Relaxed structures from a DFT study of the etch step *NbO + *F → NbOF(g) (the Nb is an adatom, and takes F from the terrace) on Nb(110) with 3.3 F per nm² on its terrace

They can include metastable forms and reference structures, such as a clean host or a free molecule. Learned potentials proposed many of the starting structures, and made any amorphous part.

A slab (F4Nb65O), relaxed in r2SCAN+rVV10 with the first 32 atoms held:
70
Lattice="11.4108 0 0 -3.8036 10.7582 0 0 0 22.5" pbc="T T F"
Nb 0.951 1.345 6
Nb 3.804 1.345 6
Nb 6.656 1.345 6
Nb 9.509 1.345 6
Nb 0 4.034 6
Nb 2.853 4.034 6
Nb 5.705 4.034 6
Nb 8.558 4.034 6
Nb -0.951 6.724 6
Nb 1.902 6.724 6
Nb 4.755 6.724 6
Nb 7.607 6.724 6
Nb -1.902 9.413 6
Nb 0.951 9.413 6
Nb 3.804 9.413 6
Nb 6.656 9.413 6
Nb 0 0 8.329
Nb 2.853 0 8.329
Nb 5.705 0 8.329
Nb 8.558 0 8.329
Nb -0.951 2.69 8.329
Nb 1.902 2.69 8.329
Nb 4.755 2.69 8.329
Nb 7.607 2.69 8.329
Nb -1.902 5.379 8.329
Nb 0.951 5.379 8.329
Nb 3.804 5.379 8.329
Nb 6.656 5.379 8.329
Nb -2.853 8.069 8.329
Nb 0 8.069 8.329
Nb 2.853 8.069 8.329
Nb 5.705 8.069 8.329
Nb 9.535 1.345 10.649
Nb 2.828 4.031 10.576
Nb 8.54 4.046 10.637
Nb 1.856 6.765 10.62
Nb 0.957 9.422 10.635
Nb 6.673 9.393 10.629
Nb 0.953 1.346 10.691
Nb 3.808 1.309 10.655
Nb 6.685 1.328 10.7
Nb 5.715 4.012 10.652
Nb -0.025 4.053 10.683
Nb -0.969 6.72 10.684
Nb 4.768 6.744 10.653
Nb 7.605 6.718 10.663
Nb -1.899 9.413 10.671
Nb 3.816 9.416 10.684
Nb 3.75 5.489 12.752
Nb 4.712 2.708 12.899
Nb 10.339 2.753 12.876
Nb 5.792 8.051 12.942
Nb 8.492 8.067 12.871
Nb 7.727 2.641 12.982
Nb 1.955 2.724 13.047
Nb 6.576 5.306 13.027
Nb 0.951 5.424 12.976
Nb 9.452 5.359 13
Nb -0.001 8.145 12.975
Nb 2.815 8.131 12.987
Nb -3.775 10.703 12.962
Nb -0.867 10.728 12.952
Nb 1.892 10.73 12.961
Nb 4.864 10.715 12.978
O 5.052 4.291 14.212
F 1.382 0.98 14.312
F 7.142 0.955 14.331
F -0.605 6.476 14.328
F 4.324 9.024 14.338
Nb 3.069 4.37 14.807

A slab (F4Nb65O), relaxed in r2SCAN+rVV10 with the first 32 atoms held:
70
Lattice="11.4108 0 0 -3.8036 10.7582 0 0 0 22.5" pbc="T T F"
Nb 0.951 1.345 6
Nb 3.804 1.345 6
Nb 6.656 1.345 6
Nb 9.509 1.345 6
Nb 0 4.034 6
Nb 2.853 4.034 6
Nb 5.705 4.034 6
Nb 8.558 4.034 6
Nb -0.951 6.724 6
Nb 1.902 6.724 6
Nb 4.755 6.724 6
Nb 7.607 6.724 6
Nb -1.902 9.413 6
Nb 0.951 9.413 6
Nb 3.804 9.413 6
Nb 6.656 9.413 6
Nb 0 0 8.329
Nb 2.853 0 8.329
Nb 5.705 0 8.329
Nb 8.558 0 8.329
Nb -0.951 2.69 8.329
Nb 1.902 2.69 8.329
Nb 4.755 2.69 8.329
Nb 7.607 2.69 8.329
Nb -1.902 5.379 8.329
Nb 0.951 5.379 8.329
Nb 3.804 5.379 8.329
Nb 6.656 5.379 8.329
Nb -2.853 8.069 8.329
Nb 0 8.069 8.329
Nb 2.853 8.069 8.329
Nb 5.705 8.069 8.329
Nb 2.845 4.011 10.581
Nb 5.729 4.011 10.646
Nb 8.538 4.057 10.633
Nb 4.771 6.732 10.643
Nb 1.874 6.752 10.631
Nb 0.956 9.421 10.622
Nb 3.831 9.408 10.64
Nb 6.666 9.403 10.627
Nb 3.816 1.304 10.657
Nb 6.68 1.327 10.686
Nb 0.954 1.352 10.706
Nb 9.52 1.361 10.658
Nb -0.034 4.062 10.695
Nb -0.981 6.737 10.696
Nb 7.6 6.717 10.656
Nb -1.918 9.412 10.698
Nb 3.773 5.447 12.769
Nb 4.763 2.649 12.9
Nb 10.357 2.766 12.907
Nb 0.049 8.105 12.948
Nb 2.847 8.111 12.886
Nb 5.765 8.072 12.916
Nb 4.817 10.704 12.9
Nb 11.338 0.004 12.976
Nb 1.928 2.707 13.028
Nb 7.707 2.678 12.972
Nb 6.582 5.311 13.036
Nb 0.978 5.407 12.957
Nb 9.441 5.393 12.987
Nb 8.454 8.097 12.993
Nb -0.82 10.65 12.973
Nb 1.968 10.67 12.992
O 5.06 4.25 14.223
F 7.192 1.01 14.327
F 0.387 1.698 14.284
F -0.56 6.478 14.322
F -2.383 9.809 14.345
Nb 3.094 4.21 14.804

A slab (F4Nb65O), relaxed in r2SCAN+rVV10 with the first 32 atoms held:
70
Lattice="11.4108 0 0 -3.8036 10.7582 0 0 0 22.5" pbc="T T F"
Nb 0.951 1.345 6
Nb 3.804 1.345 6
Nb 6.656 1.345 6
Nb 9.509 1.345 6
Nb 0 4.034 6
Nb 2.853 4.034 6
Nb 5.705 4.034 6
Nb 8.558 4.034 6
Nb -0.951 6.724 6
Nb 1.902 6.724 6
Nb 4.755 6.724 6
Nb 7.607 6.724 6
Nb -1.902 9.413 6
Nb 0.951 9.413 6
Nb 3.804 9.413 6
Nb 6.656 9.413 6
Nb 0 0 8.329
Nb 2.853 0 8.329
Nb 5.705 0 8.329
Nb 8.558 0 8.329
Nb -0.951 2.69 8.329
Nb 1.902 2.69 8.329
Nb 4.755 2.69 8.329
Nb 7.607 2.69 8.329
Nb -1.902 5.379 8.329
Nb 0.951 5.379 8.329
Nb 3.804 5.379 8.329
Nb 6.656 5.379 8.329
Nb -2.853 8.069 8.329
Nb 0 8.069 8.329
Nb 2.853 8.069 8.329
Nb 5.705 8.069 8.329
Nb 2.836 4.025 10.578
Nb 8.558 4.033 10.643
Nb 4.765 6.745 10.649
Nb 1.864 6.754 10.623
Nb 0.955 9.422 10.634
Nb 6.669 9.405 10.627
Nb 3.802 1.327 10.672
Nb 6.674 1.317 10.698
Nb 0.96 1.359 10.692
Nb 9.537 1.358 10.651
Nb 5.722 4.012 10.666
Nb -0.028 4.054 10.673
Nb -0.964 6.726 10.683
Nb 7.606 6.71 10.659
Nb -1.915 9.42 10.661
Nb 3.816 9.41 10.689
Nb 3.769 5.487 12.762
Nb 7.722 2.649 12.926
Nb 10.401 2.731 12.947
Nb 0.982 5.404 12.901
Nb 5.832 8.044 12.896
Nb 8.499 8.068 12.907
Nb -0.871 10.724 12.861
Nb 4.878 10.7 12.934
Nb 4.738 2.691 12.978
Nb 6.569 5.289 13.027
Nb 9.464 5.351 12.983
Nb -0.019 8.125 12.971
Nb 2.786 8.113 12.994
Nb 1.902 10.725 12.984
Nb 7.589 10.745 12.988
Nb 1.924 2.752 13.055
O 5.052 4.354 14.242
F 0.475 1.63 14.331
F 6.248 1.701 14.296
F -1.427 7.061 14.319
F 3.442 9.8 14.356
Nb 3.081 4.39 14.825

A slab (F4Nb65O, net moment 0.5 μB), relaxed in r2SCAN+rVV10 with the first 32 atoms held:
70
Lattice="11.4108 0 0 -3.8036 10.7582 0 0 0 22.5" pbc="T T F"
Nb 0.951 1.345 6
Nb 3.804 1.345 6
Nb 6.656 1.345 6
Nb 9.509 1.345 6
Nb 0 4.034 6
Nb 2.853 4.034 6
Nb 5.705 4.034 6
Nb 8.558 4.034 6
Nb -0.951 6.724 6
Nb 1.902 6.724 6
Nb 4.755 6.724 6
Nb 7.607 6.724 6
Nb -1.902 9.413 6
Nb 0.951 9.413 6
Nb 3.804 9.413 6
Nb 6.656 9.413 6
Nb 0 0 8.329
Nb 2.853 0 8.329
Nb 5.705 0 8.329
Nb 8.558 0 8.329
Nb -0.951 2.69 8.329
Nb 1.902 2.69 8.329
Nb 4.755 2.69 8.329
Nb 7.607 2.69 8.329
Nb -1.902 5.379 8.329
Nb 0.951 5.379 8.329
Nb 3.804 5.379 8.329
Nb 6.656 5.379 8.329
Nb -2.853 8.069 8.329
Nb 0 8.069 8.329
Nb 2.853 8.069 8.329
Nb 5.705 8.069 8.329
Nb 9.534 1.347 10.649
Nb 2.828 4.036 10.578
Nb 8.541 4.046 10.637
Nb 4.766 6.748 10.649
Nb 1.856 6.765 10.621
Nb 0.959 9.422 10.635
Nb 6.671 9.393 10.627
Nb 0.95 1.345 10.687
Nb 3.81 1.31 10.655
Nb 6.685 1.329 10.698
Nb 5.715 4.013 10.652
Nb -0.025 4.054 10.686
Nb -0.967 6.718 10.686
Nb 7.607 6.718 10.663
Nb -1.897 9.411 10.67
Nb 3.815 9.418 10.683
Nb 3.751 5.49 12.749
Nb 4.716 2.712 12.902
Nb 10.334 2.757 12.879
Nb 5.788 8.054 12.939
Nb 8.491 8.065 12.867
Nb -0.863 10.727 12.949
Nb 7.731 2.644 12.983
Nb 1.946 2.716 13.03
Nb 6.571 5.309 13.024
Nb 0.961 5.43 12.998
Nb 9.457 5.364 13.002
Nb 2.819 8.128 12.986
Nb 0.001 8.15 12.976
Nb -3.778 10.701 12.955
Nb 1.893 10.731 12.963
Nb 4.864 10.717 12.978
O 5.05 4.308 14.206
F 1.379 0.974 14.305
F 7.142 0.959 14.332
F -0.601 6.481 14.331
F 4.321 9.028 14.338
Nb 3.043 4.316 14.808

A slab (F3Nb64), relaxed in r2SCAN+rVV10 with the first 32 atoms held:
67
Lattice="11.4108 0 0 -3.8036 10.7582 0 0 0 22.5" pbc="T T F"
Nb 0.951 1.345 6
Nb 3.804 1.345 6
Nb 6.656 1.345 6
Nb 9.509 1.345 6
Nb 0 4.034 6
Nb 2.853 4.034 6
Nb 5.705 4.034 6
Nb 8.558 4.034 6
Nb -0.951 6.724 6
Nb 1.902 6.724 6
Nb 4.755 6.724 6
Nb 7.607 6.724 6
Nb -1.902 9.413 6
Nb 0.951 9.413 6
Nb 3.804 9.413 6
Nb 6.656 9.413 6
Nb 0 0 8.329
Nb 2.853 0 8.329
Nb 5.705 0 8.329
Nb 8.558 0 8.329
Nb -0.951 2.69 8.329
Nb 1.902 2.69 8.329
Nb 4.755 2.69 8.329
Nb 7.607 2.69 8.329
Nb -1.902 5.379 8.329
Nb 0.951 5.379 8.329
Nb 3.804 5.379 8.329
Nb 6.656 5.379 8.329
Nb -2.853 8.069 8.329
Nb 0 8.069 8.329
Nb 2.853 8.069 8.329
Nb 5.705 8.069 8.329
Nb 9.507 1.348 10.647
Nb 2.852 4.041 10.639
Nb 8.554 4.029 10.624
Nb 1.902 6.725 10.649
Nb 0.941 9.42 10.642
Nb 0.94 1.347 10.656
Nb 6.649 1.347 10.694
Nb 3.789 1.353 10.653
Nb -0.003 4.039 10.65
Nb 5.713 4.027 10.666
Nb -0.947 6.721 10.681
Nb 4.77 6.719 10.686
Nb 7.623 6.706 10.662
Nb -1.897 9.407 10.662
Nb 3.799 9.414 10.707
Nb 6.669 9.4 10.669
Nb 10.436 2.677 12.838
Nb 2.822 0.024 12.903
Nb 5.576 0.044 12.928
Nb 1.892 2.717 12.89
Nb 4.671 2.733 12.885
Nb 6.707 5.346 12.913
Nb 1.014 5.368 12.896
Nb 3.813 5.36 12.869
Nb 5.795 8.031 12.927
Nb 2.842 8.084 12.929
Nb 8.54 8.063 12.888
Nb -3.794 10.739 12.885
Nb 7.617 2.693 12.954
Nb 9.511 5.337 12.956
Nb 0.027 8.103 12.958
Nb 4.809 10.739 12.968
F 7.082 0.951 14.292
F -0.479 6.401 14.291
F 4.299 9.029 14.289

A slab (F4Nb65O), relaxed in r2SCAN+rVV10 with the first 32 atoms held:
70
Lattice="11.4108 0 0 -3.8036 10.7582 0 0 0 22.5" pbc="T T F"
Nb 0.951 1.345 6
Nb 3.804 1.345 6
Nb 6.656 1.345 6
Nb 9.509 1.345 6
Nb 0 4.034 6
Nb 2.853 4.034 6
Nb 5.705 4.034 6
Nb 8.558 4.034 6
Nb -0.951 6.724 6
Nb 1.902 6.724 6
Nb 4.755 6.724 6
Nb 7.607 6.724 6
Nb -1.902 9.413 6
Nb 0.951 9.413 6
Nb 3.804 9.413 6
Nb 6.656 9.413 6
Nb 0 0 8.329
Nb 2.853 0 8.329
Nb 5.705 0 8.329
Nb 8.558 0 8.329
Nb -0.951 2.69 8.329
Nb 1.902 2.69 8.329
Nb 4.755 2.69 8.329
Nb 7.607 2.69 8.329
Nb -1.902 5.379 8.329
Nb 0.951 5.379 8.329
Nb 3.804 5.379 8.329
Nb 6.656 5.379 8.329
Nb -2.853 8.069 8.329
Nb 0 8.069 8.329
Nb 2.853 8.069 8.329
Nb 5.705 8.069 8.329
Nb 9.506 1.325 10.637
Nb 2.822 4.021 10.628
Nb 4.726 6.738 10.583
Nb 7.622 6.71 10.623
Nb 1.858 6.762 10.628
Nb 0.98 1.327 10.661
Nb 3.815 1.348 10.665
Nb 6.636 1.354 10.694
Nb 0.015 4.023 10.676
Nb 5.695 4.024 10.664
Nb 8.588 4.024 10.664
Nb -0.943 6.721 10.656
Nb -1.88 9.407 10.683
Nb 0.952 9.421 10.682
Nb 3.756 9.431 10.706
Nb 6.659 9.409 10.665
Nb 3.666 5.402 12.765
Nb 8.609 0.008 12.852
Nb 11.398 0.016 12.856
Nb 7.725 2.59 12.945
Nb 1.939 2.669 12.948
Nb 6.659 5.346 12.898
Nb -1.89 5.356 12.852
Nb 5.715 8 12.873
Nb -0.02 8.084 12.943
Nb 2.888 0.045 12.986
Nb 5.648 0.058 12.987
Nb -0.916 2.621 12.978
Nb 0.907 5.42 12.974
Nb 8.55 7.964 12.982
Nb 4.679 2.824 13.054
Nb 2.734 8.089 13.173
O 5.215 4.682 14.241
F 6.203 1.787 14.34
F 0.455 3.721 14.333
F -1.54 9.134 14.322
Nb 4.656 6.566 14.83
F 3.183 7.875 15.301

A slab (F4Nb65O), relaxed in r2SCAN+rVV10 with the first 32 atoms held:
70
Lattice="11.4108 0 0 -3.8036 10.7582 0 0 0 22.5" pbc="T T F"
Nb 0.951 1.345 6
Nb 3.804 1.345 6
Nb 6.656 1.345 6
Nb 9.509 1.345 6
Nb 0 4.034 6
Nb 2.853 4.034 6
Nb 5.705 4.034 6
Nb 8.558 4.034 6
Nb -0.951 6.724 6
Nb 1.902 6.724 6
Nb 4.755 6.724 6
Nb 7.607 6.724 6
Nb -1.902 9.413 6
Nb 0.951 9.413 6
Nb 3.804 9.413 6
Nb 6.656 9.413 6
Nb 0 0 8.329
Nb 2.853 0 8.329
Nb 5.705 0 8.329
Nb 8.558 0 8.329
Nb -0.951 2.69 8.329
Nb 1.902 2.69 8.329
Nb 4.755 2.69 8.329
Nb 7.607 2.69 8.329
Nb -1.902 5.379 8.329
Nb 0.951 5.379 8.329
Nb 3.804 5.379 8.329
Nb 6.656 5.379 8.329
Nb -2.853 8.069 8.329
Nb 0 8.069 8.329
Nb 2.853 8.069 8.329
Nb 5.705 8.069 8.329
Nb 0.93 1.322 10.633
Nb 3.845 1.314 10.63
Nb 2.869 4.035 10.575
Nb -0.025 4.051 10.646
Nb 7.596 6.703 10.626
Nb 1.886 6.762 10.624
Nb 6.68 1.347 10.723
Nb 9.513 1.355 10.667
Nb 5.737 3.995 10.705
Nb 8.568 4.027 10.66
Nb 4.768 6.714 10.671
Nb -0.98 6.751 10.672
Nb -1.912 9.423 10.674
Nb 0.953 9.409 10.652
Nb 3.823 9.423 10.699
Nb 6.658 9.412 10.656
Nb 1.918 2.621 12.745
Nb 3.721 5.373 12.835
Nb 11.383 0.02 12.933
Nb 0.889 5.43 12.887
Nb 6.708 5.354 12.89
Nb 9.382 5.431 12.898
Nb 5.797 8.026 12.916
Nb -0.005 8.127 12.902
Nb -0.879 2.738 13.029
Nb 7.69 2.67 13.007
Nb 2.822 8.098 12.973
Nb 8.522 8.062 12.972
Nb -0.913 10.744 12.966
Nb 1.884 10.736 12.959
Nb 4.87 10.732 13.005
Nb 4.713 2.624 13.125
O 0.674 3.817 14.219
F 7.13 0.958 14.349
F 4.322 9.017 14.317
F -2.356 9.738 14.33
Nb 2.67 3.877 14.789
F 4.414 2.926 15.255

A slab (F4Nb65O), relaxed in r2SCAN+rVV10 with the first 32 atoms held:
70
Lattice="11.4108 0 0 -3.8036 10.7582 0 0 0 22.5" pbc="T T F"
Nb 0.951 1.345 6
Nb 3.804 1.345 6
Nb 6.656 1.345 6
Nb 9.509 1.345 6
Nb 0 4.034 6
Nb 2.853 4.034 6
Nb 5.705 4.034 6
Nb 8.558 4.034 6
Nb -0.951 6.724 6
Nb 1.902 6.724 6
Nb 4.755 6.724 6
Nb 7.607 6.724 6
Nb -1.902 9.413 6
Nb 0.951 9.413 6
Nb 3.804 9.413 6
Nb 6.656 9.413 6
Nb 0 0 8.329
Nb 2.853 0 8.329
Nb 5.705 0 8.329
Nb 8.558 0 8.329
Nb -0.951 2.69 8.329
Nb 1.902 2.69 8.329
Nb 4.755 2.69 8.329
Nb 7.607 2.69 8.329
Nb -1.902 5.379 8.329
Nb 0.951 5.379 8.329
Nb 3.804 5.379 8.329
Nb 6.656 5.379 8.329
Nb -2.853 8.069 8.329
Nb 0 8.069 8.329
Nb 2.853 8.069 8.329
Nb 5.705 8.069 8.329
Nb 3.811 1.369 10.625
Nb -0.936 6.718 10.644
Nb 1.868 6.723 10.624
Nb 4.751 6.711 10.58
Nb 7.641 6.698 10.629
Nb 3.785 9.432 10.649
Nb 6.679 9.434 10.64
Nb 0.963 1.342 10.66
Nb 6.654 1.341 10.655
Nb 9.5 1.339 10.666
Nb -0.002 4.012 10.697
Nb 2.858 4.036 10.671
Nb 5.74 4.025 10.701
Nb 8.555 4.021 10.717
Nb -1.906 9.409 10.68
Nb 0.922 9.42 10.67
Nb 5.772 8.076 12.764
Nb 5.607 0.103 12.858
Nb 11.375 0.051 12.888
Nb 1.972 2.623 12.942
Nb 4.773 2.673 12.887
Nb -1.894 5.415 12.935
Nb 3.773 5.461 12.853
Nb -0.067 8.046 12.94
Nb 2.786 8.105 12.895
Nb 2.87 0.02 12.974
Nb -0.885 2.6 12.997
Nb 7.641 2.625 12.983
Nb 0.925 5.4 12.983
Nb -2.822 8.011 12.972
Nb 4.727 10.666 13.034
Nb 6.679 5.451 13.136
O 4.23 8.86 14.231
F 0.526 3.686 14.327
F 9.068 3.728 14.323
F -1.532 9.162 14.353
Nb 4.832 6.958 14.81
F 6.311 5.63 15.267
